Relaxed structures from a DFT study of Sc on In's site at the I2 stacking fault on (0001) in InN (P63mc)

They can include metastable forms and reference structures, such as a clean host or a free molecule. Learned potentials proposed many of the starting structures, and made any amorphous part.

A guest at one site (In95N96Sc), relaxed in r2SCAN:
192
Lattice="10.6427 -6.1446 0 0 12.2892 0 -1.7738 -1.0241 22.9259" pbc="T T T"
N 0.001 0 2.15
N 5.322 -3.072 2.151
N 8.869 -3.072 2.151
N 3.548 0 2.15
N 7.095 0 2.15
N 1.774 3.073 2.15
N 5.322 3.073 2.15
N 8.87 3.073 2.151
N 0 6.145 2.151
N 3.548 6.145 2.15
N 7.096 6.145 2.151
N 1.774 9.217 2.151
In 8.87 -5.12 2.846
In 3.548 -2.048 2.845
In 7.095 -2.047 2.846
In 1.774 1.024 2.845
In 5.322 1.024 2.845
In 8.869 1.024 2.846
In 0.001 4.096 2.845
In 3.548 4.096 2.845
In 7.095 4.096 2.846
In 1.775 7.169 2.846
In 5.321 7.169 2.846
In 0.001 10.242 2.846
N 8.871 -5.12 5.014
N 3.548 -2.047 5.014
N 7.095 -2.046 5.014
N 1.775 1.025 5.013
N 5.321 1.025 5.013
N 8.868 1.024 5.015
N 0.001 4.096 5.014
N 3.548 4.096 5.013
N 7.095 4.096 5.014
N 1.775 7.168 5.014
N 5.321 7.168 5.015
N 0.001 10.243 5.014
In 5.322 -3.072 5.707
In 8.869 -3.071 5.707
In 0.003 0.002 5.711
In 3.548 0.001 5.71
In 7.093 0.002 5.711
In 1.775 3.072 5.71
In 5.321 3.072 5.71
In 8.87 3.073 5.707
In 0 6.145 5.707
In 3.548 6.142 5.711
In 7.096 6.145 5.707
In 1.775 9.217 5.707
N 5.321 -3.074 7.875
N 8.868 -3.07 7.875
N 0.007 0.004 7.88
N 3.548 0 7.877
N 7.09 0.004 7.88
N 1.774 3.073 7.877
N 5.322 3.073 7.877
N 8.872 3.075 7.875
N -0.002 6.146 7.875
N 3.548 6.138 7.88
N 7.098 6.146 7.875
N 1.775 9.215 7.875
In 8.871 -5.118 8.573
In 3.548 -2.049 8.572
In 7.093 -2.047 8.573
In 1.779 1.027 8.587
In 5.318 1.027 8.587
In 8.867 1.026 8.573
In -0.001 4.097 8.572
In 3.548 4.092 8.587
In 7.097 4.097 8.572
In 1.774 7.166 8.573
In 5.322 7.166 8.573
In 0.003 10.242 8.573
N 8.874 -5.118 10.747
N 3.548 -2.048 10.746
N 7.09 -2.045 10.747
N 8.864 1.027 10.747
N 0 4.097 10.745
N 7.096 4.097 10.746
N 1.774 7.163 10.747
N 5.321 7.163 10.747
N 0.005 10.244 10.747
N 1.822 1.052 10.767
N 5.273 1.052 10.767
N 3.548 4.041 10.767
In 7.095 -4.096 11.448
In 1.777 -1.012 11.446
In 5.318 -1.012 11.446
In 8.869 -1.024 11.448
In 0.012 2.045 11.446
In 7.083 2.045 11.446
In 1.783 5.112 11.446
In 5.312 5.111 11.446
In 8.869 5.12 11.448
In 0 8.193 11.448
In 3.548 8.193 11.448
Sc 3.547 2.048 11.453
N 7.095 -4.097 13.622
N 1.774 -1.023 13.621
N 5.321 -1.023 13.621
N 8.869 -1.025 13.621
N 0.001 2.047 13.621
N 3.547 2.048 13.564
N 7.094 2.047 13.621
N 1.775 5.119 13.621
N 5.32 5.119 13.621
N 8.868 5.119 13.621
N 0 8.192 13.621
N 3.547 8.193 13.621
In 5.321 -3.071 14.32
In 8.87 -3.074 14.32
In -0.001 -0.001 14.321
In 3.547 0.009 14.313
In 7.096 -0.001 14.321
In 1.782 3.067 14.313
In 5.312 3.067 14.313
In 8.867 3.071 14.32
In 0.001 6.143 14.32
In 3.547 6.145 14.321
In 7.093 6.143 14.32
In 1.774 9.218 14.32
N 5.321 -3.073 16.488
N 8.869 -3.073 16.488
N -0.001 -0.001 16.489
N 3.547 0.002 16.481
N 7.095 -0.001 16.489
N 1.776 3.07 16.481
N 5.319 3.07 16.481
N 8.868 3.071 16.488
N 0 6.144 16.488
N 3.547 6.144 16.489
N 7.094 6.144 16.488
N 1.773 9.216 16.488
In 7.095 -4.097 17.182
In 1.775 -1.024 17.18
In 5.32 -1.024 17.18
In 8.869 -1.025 17.182
In 0.001 2.048 17.18
In 3.547 2.048 17.183
In 7.093 2.048 17.18
In 1.774 5.118 17.18
In 5.321 5.118 17.18
In 8.868 5.12 17.182
In 0 8.192 17.182
In 3.547 8.192 17.182
N 1.774 -1.024 19.348
N 5.321 -1.024 19.349
N 0.001 2.048 19.348
N 7.094 2.048 19.349
N 1.774 5.119 19.349
N 5.321 5.119 19.349
N 7.095 -4.097 19.35
N 8.869 -1.025 19.351
N 3.548 2.048 19.35
N 8.869 5.12 19.351
N 0 8.192 19.35
N 3.547 8.192 19.351
In 5.321 -3.072 20.044
In 8.869 -3.073 20.044
In 0 0 20.043
In 3.547 -0.001 20.045
In 7.095 0 20.044
In 1.774 3.072 20.045
In 5.321 3.072 20.046
In 8.868 3.071 20.044
In 0 6.144 20.044
In 3.547 6.144 20.044
In 7.095 6.144 20.044
In 1.774 9.217 20.044
N 5.321 -3.072 22.213
N 8.869 -3.073 22.213
N 0 0 22.212
N 3.548 0 22.213
N 7.095 0 22.213
N 1.774 3.072 22.213
N 5.322 3.072 22.214
N 8.869 3.072 22.213
N 0 6.144 22.213
N 3.548 6.144 22.213
N 7.095 6.144 22.213
N 1.774 9.217 22.213
In 7.095 -4.097 22.908
In 1.774 -1.024 22.908
In 5.322 -1.024 22.908
In 8.869 -1.024 22.908
In 0 2.048 22.908
In 3.548 2.048 22.908
In 7.095 2.048 22.909
In 1.774 5.12 22.908
In 5.321 5.121 22.909
In 8.869 5.12 22.907
In 0 8.193 22.908
In 3.548 8.192 22.908

A guest at one site (In95N96Sc), relaxed in r2SCAN:
192
Lattice="10.6427 -6.1446 0 0 12.2892 0 -1.7738 -1.0241 22.9259" pbc="T T T"
N 5.321 -3.072 2.153
N 8.87 -3.073 2.153
N 0.001 0 2.152
N 3.547 0 2.152
N 7.095 0 2.153
N 1.774 3.071 2.152
N 5.321 3.071 2.154
N 8.87 3.072 2.153
N 0 6.143 2.153
N 3.548 6.143 2.153
N 7.096 6.145 2.153
N 1.774 9.217 2.153
In 8.871 -5.122 2.848
In 3.548 -2.047 2.848
In 7.095 -2.049 2.846
In 5.32 1.023 2.849
In 8.869 1.024 2.846
In 0.001 4.095 2.848
In 3.546 4.095 2.848
In 7.095 4.096 2.846
In 1.774 7.168 2.846
In 5.322 7.168 2.846
In 0 10.242 2.848
In 1.774 1.024 2.851
N 8.871 -5.123 5.017
N 3.548 -2.046 5.017
N 7.096 -2.049 5.014
N 1.774 1.023 5.018
N 5.32 1.022 5.017
N 8.869 1.023 5.015
N 0.002 4.095 5.017
N 3.545 4.095 5.017
N 7.095 4.096 5.014
N 1.774 7.169 5.014
N 5.322 7.168 5.015
N 0 10.243 5.017
In 5.322 -3.072 5.709
In 8.869 -3.073 5.709
In 0 -0.001 5.72
In 3.548 -0.001 5.721
In 7.095 -0.001 5.709
In 1.774 3.072 5.72
In 5.321 3.072 5.709
In 8.869 3.072 5.709
In 0.001 6.144 5.709
In 3.548 6.144 5.709
In 7.096 6.144 5.709
In 1.774 9.217 5.709
N 5.319 -3.07 7.877
N 8.871 -3.073 7.876
N 0.043 0.024 7.894
N 3.506 0.024 7.894
N 7.092 0.001 7.877
N 1.774 3.024 7.894
N 5.321 3.072 7.876
N 8.873 3.075 7.877
N 0.001 6.14 7.877
N 3.548 6.14 7.877
N 7.1 6.146 7.877
N 1.775 9.218 7.876
In 8.88 -5.125 8.569
In 3.547 -2.038 8.569
In 7.097 -2.049 8.573
Sc 1.774 1.024 8.556
In 5.312 1.02 8.569
In 8.87 1.024 8.572
In 0.009 4.09 8.569
In 3.54 4.09 8.569
In 7.095 4.095 8.572
In 1.775 7.17 8.572
In 5.322 7.168 8.572
In 0.002 10.251 8.569
N 8.871 -5.122 10.744
N 3.549 -2.046 10.744
N 7.098 -2.049 10.746
N 1.775 1.024 10.672
N 5.321 1.023 10.744
N 8.87 1.024 10.745
N 0.003 4.096 10.744
N 3.547 4.096 10.744
N 7.095 4.096 10.746
N 1.775 7.171 10.746
N 5.322 7.169 10.745
N 0 10.243 10.744
In 7.098 -4.098 11.447
In 1.775 -1.011 11.434
In 5.324 -1.025 11.448
In 8.872 -1.025 11.447
In 0.012 2.042 11.434
In 3.538 2.042 11.434
In 7.094 2.047 11.447
In 1.775 5.122 11.448
In 5.32 5.119 11.447
In 8.868 5.12 11.448
In 0.001 8.196 11.447
In 3.549 8.196 11.447
N 7.097 -4.097 13.621
N 1.775 -1.02 13.609
N 5.323 -1.024 13.622
N 8.871 -1.024 13.621
N 0.004 2.047 13.609
N 3.545 2.047 13.609
N 7.095 2.047 13.621
N 1.775 5.122 13.622
N 5.321 5.12 13.621
N 8.869 5.12 13.622
N 0 8.194 13.621
N 3.549 8.194 13.621
In 5.323 -3.072 14.321
In 8.873 -3.074 14.316
In 0.001 0 14.317
In 3.548 0 14.317
In 7.097 -0.001 14.321
In 1.775 3.072 14.317
In 5.319 3.071 14.316
In 8.868 3.072 14.321
In 0.001 6.146 14.321
In 3.548 6.146 14.321
In 7.095 6.144 14.321
In 1.775 9.221 14.316
N 5.322 -3.072 16.489
N 8.871 -3.073 16.485
N 0.001 0 16.485
N 3.548 0 16.486
N 7.096 0 16.489
N 1.774 3.072 16.486
N 5.32 3.072 16.485
N 8.869 3.072 16.489
N 0.001 6.145 16.489
N 3.548 6.145 16.489
N 7.095 6.144 16.489
N 1.774 9.219 16.485
In 7.097 -4.096 17.182
In 1.774 -1.023 17.182
In 5.321 -1.024 17.182
In 8.87 -1.025 17.183
In 0.001 2.048 17.182
In 3.548 2.048 17.183
In 7.095 2.049 17.183
In 1.774 5.12 17.183
In 5.322 5.12 17.183
In 8.87 5.121 17.182
In 0.001 8.194 17.182
In 3.548 8.194 17.183
N 7.096 -4.096 19.351
N 1.774 -1.024 19.351
N 5.321 -1.024 19.351
N 8.869 -1.024 19.351
N 0.001 2.048 19.351
N 3.548 2.048 19.351
N 7.095 2.048 19.351
N 1.774 5.12 19.351
N 5.322 5.12 19.351
N 8.87 5.121 19.351
N 0.001 8.193 19.351
N 3.548 8.193 19.351
In 5.322 -3.072 20.046
In 8.87 -3.073 20.046
In 0 0 20.046
In 3.548 0 20.046
In 7.095 0 20.046
In 1.774 3.072 20.046
In 5.321 3.072 20.047
In 8.869 3.072 20.045
In 0 6.145 20.046
In 3.548 6.145 20.046
In 7.096 6.144 20.045
In 1.774 9.217 20.046
N 5.322 -3.073 22.215
N 8.869 -3.073 22.215
N 0 0 22.214
N 3.547 0 22.215
N 7.095 0 22.215
N 1.774 3.072 22.215
N 5.321 3.072 22.216
N 8.869 3.072 22.214
N 0 6.144 22.215
N 3.548 6.144 22.215
N 7.095 6.144 22.214
N 1.774 9.217 22.215
In 7.096 -4.097 22.91
In 1.774 -1.024 22.91
In 5.321 -1.024 22.91
In 8.869 -1.025 22.909
In 0 2.047 22.91
In 3.547 2.048 22.911
In 7.096 2.048 22.91
In 1.774 5.12 22.91
In 5.322 5.121 22.91
In 0 8.193 22.91
In 3.547 8.193 22.909
In -1.773 11.265 22.909

A guest at one site (In95N96Sc), relaxed in r2SCAN:
192
Lattice="10.6427 -6.1446 0 0 12.2892 0 -1.7738 -1.0241 22.9259" pbc="T T T"
N 5.322 -3.072 2.149
N 8.87 -3.073 2.149
N 0.001 0 2.15
N 3.548 0 2.15
N 7.096 0 2.15
N 1.775 3.072 2.15
N 5.322 3.072 2.149
N 8.87 3.072 2.149
N 0.001 6.144 2.149
N 3.548 6.144 2.15
N 7.096 6.145 2.149
N 1.775 9.217 2.149
In 8.87 -5.121 2.845
In 3.548 -2.048 2.844
In 7.096 -2.049 2.844
In 1.774 1.024 2.845
In 5.322 1.024 2.845
In 8.87 1.024 2.844
In 0.001 4.096 2.844
In 3.549 4.096 2.845
In 7.096 4.096 2.844
In 1.774 7.169 2.844
In 5.322 7.169 2.844
In 0.001 10.241 2.845
N 8.87 -5.121 5.013
N 3.548 -2.048 5.013
N 7.096 -2.049 5.013
N 1.774 1.024 5.013
N 5.322 1.024 5.013
N 8.87 1.024 5.013
N 0.001 4.095 5.013
N 3.549 4.096 5.013
N 7.097 4.097 5.012
N 1.774 7.169 5.013
N 5.322 7.169 5.013
N 0.001 10.241 5.013
In 5.321 -3.072 5.708
In 8.87 -3.073 5.708
In 0.001 0 5.709
In 3.548 0 5.708
In 7.096 0 5.706
In 1.775 3.072 5.708
In 5.323 3.073 5.708
In 8.87 3.072 5.708
In 0.001 6.143 5.708
In 3.548 6.145 5.706
In 7.096 6.145 5.708
In 1.774 9.217 5.708
N 5.32 -3.071 7.877
N 8.869 -3.073 7.876
N 0.001 0 7.877
N 3.548 0.001 7.877
N 7.096 0 7.874
N 1.775 3.072 7.877
N 5.325 3.074 7.877
N 8.871 3.072 7.876
N 0.001 6.141 7.877
N 3.549 6.145 7.874
N 7.097 6.145 7.876
N 1.774 9.217 7.876
In 8.871 -5.121 8.576
In 3.546 -2.047 8.576
In 7.095 -2.048 8.572
In 1.774 1.024 8.577
In 5.323 1.025 8.572
In 8.87 1.023 8.572
In 0.001 4.093 8.576
In 3.55 4.097 8.572
In 7.099 4.098 8.576
In 1.774 7.168 8.572
In 5.322 7.169 8.572
In 0.001 10.242 8.576
N 8.87 -5.12 10.749
N 7.093 -2.047 10.746
N 1.775 1.024 10.749
N 5.325 1.026 10.746
N 8.87 1.021 10.746
N 3.551 4.097 10.746
N 1.774 7.166 10.746
N 5.32 7.171 10.746
N 0.001 10.241 10.749
N 3.542 -2.044 10.752
N 0.001 4.089 10.752
N 7.102 4.1 10.752
In 7.095 -4.096 11.449
In 5.32 -1.022 11.45
In 8.869 -1.027 11.45
In 3.55 2.049 11.449
In 7.099 2.049 11.45
In 1.775 5.118 11.45
In 5.324 5.122 11.45
In 0.001 8.191 11.449
In 3.546 8.194 11.45
In 1.77 -1.021 11.465
In 0.001 2.043 11.465
In 8.874 5.123 11.465
N 7.095 -4.096 13.622
N 1.727 -0.997 13.647
N 5.317 -1.021 13.624
N 8.869 -1.03 13.624
N 0.001 1.994 13.647
N 3.549 2.049 13.622
N 7.101 2.051 13.624
N 1.775 5.115 13.624
N 5.327 5.123 13.624
N 8.916 5.147 13.647
N 0.001 8.191 13.622
N 3.543 8.195 13.624
In 5.321 -3.072 14.321
In 8.877 -3.081 14.319
Sc 0 0 14.332
In 3.537 -0.003 14.319
In 7.096 0 14.322
In 1.766 3.064 14.319
In 5.322 3.073 14.321
In 8.873 3.083 14.319
In 0.001 6.144 14.321
In 3.548 6.144 14.322
In 7.107 6.142 14.319
In 1.771 9.228 14.319
N 0.001 0 16.433
N 5.321 -3.072 16.489
N 8.87 -3.074 16.488
N 3.547 0 16.488
N 7.096 0 16.49
N 1.773 3.071 16.488
N 5.323 3.073 16.489
N 8.87 3.073 16.488
N 0 6.143 16.489
N 3.548 6.144 16.49
N 7.097 6.144 16.488
N 1.774 9.218 16.488
In 7.095 -4.096 17.18
In 1.766 -1.019 17.176
In 5.32 -1.023 17.182
In 8.87 -1.026 17.182
In 0 2.038 17.176
In 3.549 2.048 17.18
In 7.097 2.049 17.182
In 1.774 5.118 17.182
In 5.324 5.121 17.182
In 8.878 5.125 17.176
In 0.001 8.192 17.18
In 3.547 8.194 17.182
N 7.096 -4.097 19.349
N 1.772 -1.023 19.345
N 0.001 2.045 19.345
N 3.548 2.048 19.349
N 8.872 5.122 19.345
N 0.001 8.193 19.349
N 5.322 -1.024 19.35
N 8.87 -1.025 19.35
N 7.096 2.048 19.35
N 1.774 5.12 19.35
N 5.322 5.12 19.35
N 3.548 8.193 19.35
In 5.322 -3.073 20.044
In 8.87 -3.073 20.042
In 0 0 20.045
In 3.547 -0.001 20.042
In 7.096 0 20.044
In 1.773 3.071 20.042
In 5.322 3.072 20.044
In 8.87 3.073 20.042
In 0.001 6.145 20.044
In 3.548 6.144 20.044
In 7.097 6.144 20.042
In 1.774 9.218 20.042
N 5.322 -3.073 22.213
N 8.87 -3.073 22.211
N 0 0 22.213
N 3.547 -0.001 22.211
N 7.096 0 22.213
N 1.774 3.072 22.211
N 5.322 3.072 22.213
N 8.869 3.073 22.211
N 0.001 6.144 22.213
N 3.548 6.144 22.213
N 7.096 6.144 22.211
N 1.774 9.217 22.211
In 7.096 -4.097 22.906
In 1.774 -1.024 22.907
In 5.322 -1.024 22.907
In 0.001 2.048 22.908
In 3.548 2.048 22.906
In 7.096 2.048 22.906
In -1.773 5.12 22.906
In 1.774 5.12 22.907
In 5.322 5.12 22.906
In 0.001 8.193 22.906
In 3.548 8.193 22.906
In -1.773 11.265 22.907

A guest at one site (In95N96Sc), relaxed in r2SCAN:
192
Lattice="10.6427 -6.1446 0 0 12.2892 0 -1.7738 -1.0241 22.9259" pbc="T T T"
N 5.321 -3.072 2.152
N 8.869 -3.075 2.156
N 0 0 2.158
N 3.545 0.002 2.156
N 7.095 0 2.153
N 1.774 3.07 2.156
N 5.322 3.073 2.152
N 8.872 3.074 2.156
N 0 6.145 2.152
N 3.548 6.145 2.153
N 7.098 6.147 2.156
N 1.771 9.218 2.156
In 3.548 -2.048 2.846
In 7.095 -2.048 2.846
In 5.321 1.025 2.847
In 8.869 1.024 2.847
In 0 4.097 2.846
In 3.548 4.096 2.847
In 7.095 4.097 2.846
In 1.773 7.169 2.846
In 5.322 7.169 2.847
In 8.869 -5.12 2.861
In 1.774 1.024 2.861
In 0 10.241 2.861
N 8.91 -5.144 5.035
N 3.548 -2.048 5.013
N 7.098 -2.05 5.014
N 1.733 1.001 5.035
N 5.318 1.023 5.014
N 8.869 1.028 5.015
N 0 4.097 5.014
N 3.544 4.094 5.014
N 7.095 4.096 5.013
N 1.774 7.173 5.014
N 5.325 7.167 5.015
N 0 10.288 5.035
In 5.321 -3.072 5.707
In 8.871 -3.081 5.704
Sc 0 0 5.696
In 3.539 0.003 5.704
In 7.095 0 5.708
In 1.772 3.063 5.704
In 5.322 3.073 5.707
In 8.876 3.079 5.704
In 0 6.145 5.707
In 3.548 6.145 5.708
In 7.104 6.148 5.704
In 1.767 9.223 5.704
N 0 0 7.802
N 5.323 -3.073 7.874
N 8.87 -3.073 7.872
N 3.547 0 7.872
N 7.095 0 7.875
N 1.773 3.072 7.872
N 5.32 3.072 7.874
N 8.87 3.074 7.872
N 0 6.146 7.874
N 3.548 6.145 7.875
N 7.097 6.145 7.872
N 1.774 9.218 7.872
In 8.88 -5.126 8.558
In 3.549 -2.048 8.569
In 7.097 -2.049 8.57
In 1.763 1.018 8.558
In 5.319 1.023 8.57
In 8.869 1.027 8.57
In 0 4.098 8.569
In 3.546 4.095 8.57
In 7.094 4.096 8.569
In 1.774 7.171 8.57
In 5.324 7.168 8.57
In 0 10.254 8.558
N 8.872 -5.122 10.734
N 3.549 -2.048 10.743
N 7.097 -2.048 10.744
N 1.771 1.023 10.734
N 5.321 1.024 10.744
N 8.869 1.026 10.744
N 0 4.098 10.743
N 3.547 4.097 10.744
N 7.095 4.097 10.743
N 1.774 7.171 10.744
N 5.323 7.168 10.744
N 0 10.245 10.734
In 7.099 -4.098 11.443
In 1.774 -1.024 11.444
In 5.322 -1.025 11.447
In 8.87 -1.022 11.447
In 0 2.049 11.444
In 3.544 2.047 11.443
In 7.094 2.049 11.447
In 1.774 5.122 11.447
In 5.321 5.12 11.447
In 8.869 5.121 11.443
In 0 8.197 11.443
In 3.549 8.193 11.447
N 7.097 -4.097 13.618
N 1.774 -1.023 13.618
N 5.322 -1.024 13.622
N 8.869 -1.023 13.621
N 0 2.049 13.618
N 3.546 2.048 13.618
N 7.095 2.049 13.621
N 1.774 5.122 13.622
N 5.321 5.121 13.621
N 8.869 5.121 13.618
N 0 8.195 13.618
N 3.548 8.193 13.621
In 5.323 -3.073 14.321
In 8.87 -3.071 14.321
In 0 0.001 14.32
In 3.547 0 14.321
In 7.095 0.001 14.322
In 1.773 3.073 14.321
In 5.32 3.072 14.321
In 8.869 3.073 14.32
In 0 6.147 14.321
In 3.548 6.145 14.322
In 7.095 6.145 14.32
In 1.774 9.218 14.321
N 5.322 -3.072 16.49
N 8.869 -3.072 16.489
N 0 0.001 16.488
N 3.548 0.001 16.489
N 7.095 0.001 16.491
N 1.774 3.073 16.489
N 5.321 3.073 16.489
N 8.869 3.073 16.489
N 0 6.146 16.49
N 3.548 6.145 16.491
N 7.095 6.145 16.489
N 1.774 9.218 16.489
In 7.096 -4.096 17.185
In 1.774 -1.023 17.184
In 5.321 -1.024 17.184
In 8.869 -1.023 17.185
In 0 2.049 17.184
In 3.547 2.049 17.185
In 7.095 2.049 17.184
In 1.774 5.121 17.184
In 5.322 5.121 17.184
In 8.869 5.121 17.184
In 0 8.194 17.185
In 3.548 8.194 17.185
N 7.096 -4.096 19.353
N 1.773 -1.024 19.353
N 5.321 -1.024 19.353
N 8.869 -1.024 19.354
N 0 2.048 19.353
N 3.548 2.049 19.354
N 7.095 2.049 19.353
N 1.774 5.121 19.353
N 5.322 5.121 19.353
N 8.869 5.121 19.352
N 0 8.194 19.353
N 3.547 8.194 19.354
In 5.322 -3.072 20.048
In 8.869 -3.072 20.049
In -0.001 0 20.048
In 3.547 0 20.048
In 7.095 0.001 20.048
In 1.773 3.073 20.048
In 5.322 3.073 20.049
In 8.869 3.074 20.048
In 0 6.146 20.048
In 3.548 6.145 20.048
In 7.096 6.145 20.048
In 1.773 9.218 20.049
N 5.322 -3.072 22.217
N 8.869 -3.073 22.218
N -0.001 0 22.217
N 3.546 0 22.217
N 7.095 0.002 22.217
N 1.773 3.072 22.217
N 5.322 3.073 22.218
N 8.869 3.074 22.216
N 0 6.146 22.217
N 3.548 6.144 22.217
N 7.096 6.144 22.216
N 1.773 9.218 22.218
In 3.548 -4.096 22.909
In 7.095 -4.098 22.913
In -1.774 -1.024 22.916
In 1.772 -1.023 22.913
In 5.321 -1.024 22.91
In 8.869 -1.024 22.91
In 0 2.047 22.913
In 3.548 2.049 22.91
In 7.097 2.05 22.913
In 1.774 5.121 22.91
In 5.323 5.122 22.913
In -0.002 8.194 22.913

A guest at one site (In95N96Sc), relaxed in r2SCAN:
192
Lattice="10.6427 -6.1446 0 0 12.2892 0 -1.7738 -1.0241 22.9259" pbc="T T T"
N 5.323 -3.069 2.149
N 8.871 -3.07 2.148
N 0.005 0.004 2.14
N 3.547 0.004 2.14
N 7.097 0.003 2.149
N 1.776 3.071 2.14
N 5.323 3.075 2.148
N 8.871 3.075 2.149
N 0.002 6.147 2.149
N 3.55 6.147 2.149
N 7.098 6.147 2.149
N 1.776 9.22 2.148
In 8.873 -5.119 2.839
In 3.549 -2.044 2.84
In 7.098 -2.046 2.843
In 1.776 1.027 2.843
In 5.322 1.026 2.84
In 8.871 1.027 2.843
In 0.004 4.097 2.84
In 3.548 4.098 2.84
In 7.097 4.099 2.842
In 1.776 7.172 2.843
In 5.324 7.171 2.843
In 0.003 10.246 2.839
N 8.873 -5.117 5.009
N 3.551 -2.044 5.009
N 7.098 -2.045 5.011
N 1.777 1.028 5.011
N 5.324 1.027 5.009
N 8.872 1.028 5.011
N 0.004 4.099 5.009
N 3.55 4.099 5.009
N 7.098 4.1 5.011
N 1.777 7.173 5.011
N 5.324 7.172 5.011
N 0.003 10.246 5.009
In 5.324 -3.068 5.705
In 8.873 -3.069 5.704
In 0.003 0.003 5.706
In 3.551 0.004 5.706
In 7.098 0.004 5.705
In 1.777 3.076 5.706
In 5.324 3.076 5.704
In 8.873 3.076 5.705
In 0.003 6.148 5.705
In 3.551 6.148 5.705
In 7.099 6.148 5.705
In 1.777 9.221 5.704
N 5.324 -3.069 7.873
N 8.872 -3.069 7.873
N 0.003 0.003 7.874
N 3.55 0.003 7.874
N 7.098 0.003 7.874
N 1.777 3.075 7.874
N 5.324 3.075 7.873
N 8.872 3.075 7.873
N 0.003 6.147 7.873
N 3.55 6.147 7.874
N 7.098 6.148 7.873
N 1.777 9.22 7.873
In 8.871 -5.117 8.572
In 3.55 -2.045 8.572
In 7.098 -2.045 8.571
In 1.777 1.027 8.572
In 5.324 1.027 8.572
In 8.872 1.027 8.571
In 0.002 4.099 8.572
In 3.551 4.099 8.572
In 7.098 4.099 8.571
In 1.776 7.171 8.571
In 5.324 7.172 8.571
In 0.003 10.244 8.572
N 8.87 -5.12 10.746
N 3.548 -2.047 10.746
N 7.096 -2.048 10.746
N 1.775 1.025 10.746
N 5.323 1.025 10.746
N 8.871 1.024 10.746
N 0.001 4.096 10.746
N 3.549 4.097 10.746
N 7.097 4.097 10.745
N 1.775 7.169 10.746
N 5.322 7.17 10.746
N 0.001 10.241 10.746
In 5.322 -1.023 11.45
In 8.87 -1.024 11.45
In 7.097 2.049 11.45
In 1.775 5.12 11.449
In 5.323 5.121 11.45
In 3.548 8.193 11.45
In 7.096 -4.096 11.451
In 1.774 -1.023 11.451
In 0.001 2.048 11.451
In 3.548 2.048 11.451
In 8.87 5.121 11.45
In 0.001 8.193 11.451
N 7.095 -4.099 13.625
N 1.772 -1.025 13.625
N 5.319 -1.025 13.625
N 8.868 -1.027 13.624
N -0.001 2.045 13.625
N 3.546 2.046 13.626
N 7.095 2.047 13.624
N 1.773 5.117 13.624
N 5.321 5.119 13.624
N 8.869 5.119 13.624
N -0.001 8.192 13.626
N 3.546 8.191 13.624
In 5.32 -3.074 14.323
In 8.869 -3.075 14.327
In -0.001 -0.002 14.331
In 3.545 -0.003 14.327
In 7.094 -0.002 14.324
In 1.771 3.069 14.327
In 5.32 3.07 14.323
In 8.868 3.072 14.327
In -0.001 6.143 14.323
In 3.547 6.143 14.323
In 7.096 6.142 14.327
In 1.773 9.217 14.327
N 5.32 -3.076 16.491
N 8.87 -3.077 16.496
N -0.002 -0.003 16.498
N 3.543 -0.005 16.496
N 7.093 -0.003 16.492
N 1.769 3.068 16.496
N 5.319 3.069 16.491
N 8.867 3.072 16.496
N -0.002 6.142 16.491
N 3.545 6.141 16.492
N 7.095 6.14 16.496
N 1.772 9.217 16.496
In 7.093 -4.1 17.186
In 1.771 -1.027 17.201
In 5.319 -1.027 17.186
In 8.867 -1.027 17.186
In -0.002 2.045 17.2
In 3.546 2.045 17.186
In 7.093 2.045 17.186
In 1.772 5.117 17.186
In 5.32 5.117 17.186
In 8.867 5.117 17.201
In -0.002 8.19 17.186
In 3.546 8.19 17.186
N 7.093 -4.099 19.353
N 1.731 -1.002 19.375
N 5.316 -1.025 19.354
N 8.867 -1.03 19.354
N -0.002 1.999 19.375
N 3.546 2.046 19.353
N 7.097 2.048 19.354
N 1.772 5.114 19.354
N 5.323 5.12 19.354
N 8.908 5.142 19.375
N -0.001 8.19 19.353
N 3.542 8.192 19.354
In 5.32 -3.075 20.047
In 8.874 -3.081 20.044
Sc -0.002 -0.002 20.038
In 3.537 -0.005 20.044
In 7.093 -0.002 20.047
In 1.765 3.064 20.044
In 5.319 3.07 20.046
In 8.869 3.079 20.044
In -0.002 6.143 20.046
In 3.546 6.142 20.047
In 7.102 6.139 20.043
In 1.77 9.224 20.044
N 0 0 22.144
N 5.32 -3.072 22.214
N 8.869 -3.073 22.213
N 3.546 0 22.213
N 7.095 0 22.215
N 1.773 3.071 22.212
N 5.322 3.072 22.214
N 8.869 3.073 22.212
N 0 6.143 22.214
N 3.548 6.144 22.214
N 7.096 6.144 22.212
N 1.773 9.218 22.212
In 7.095 -4.096 22.905
In -1.763 -1.018 22.895
In 1.763 -1.018 22.896
In 5.319 -1.023 22.907
In 8.869 -1.026 22.907
In 0 2.036 22.896
In 3.548 2.049 22.905
In 7.097 2.049 22.907
In 1.774 5.119 22.907
In 5.324 5.121 22.906
In 0 8.192 22.905
In 3.546 8.194 22.907
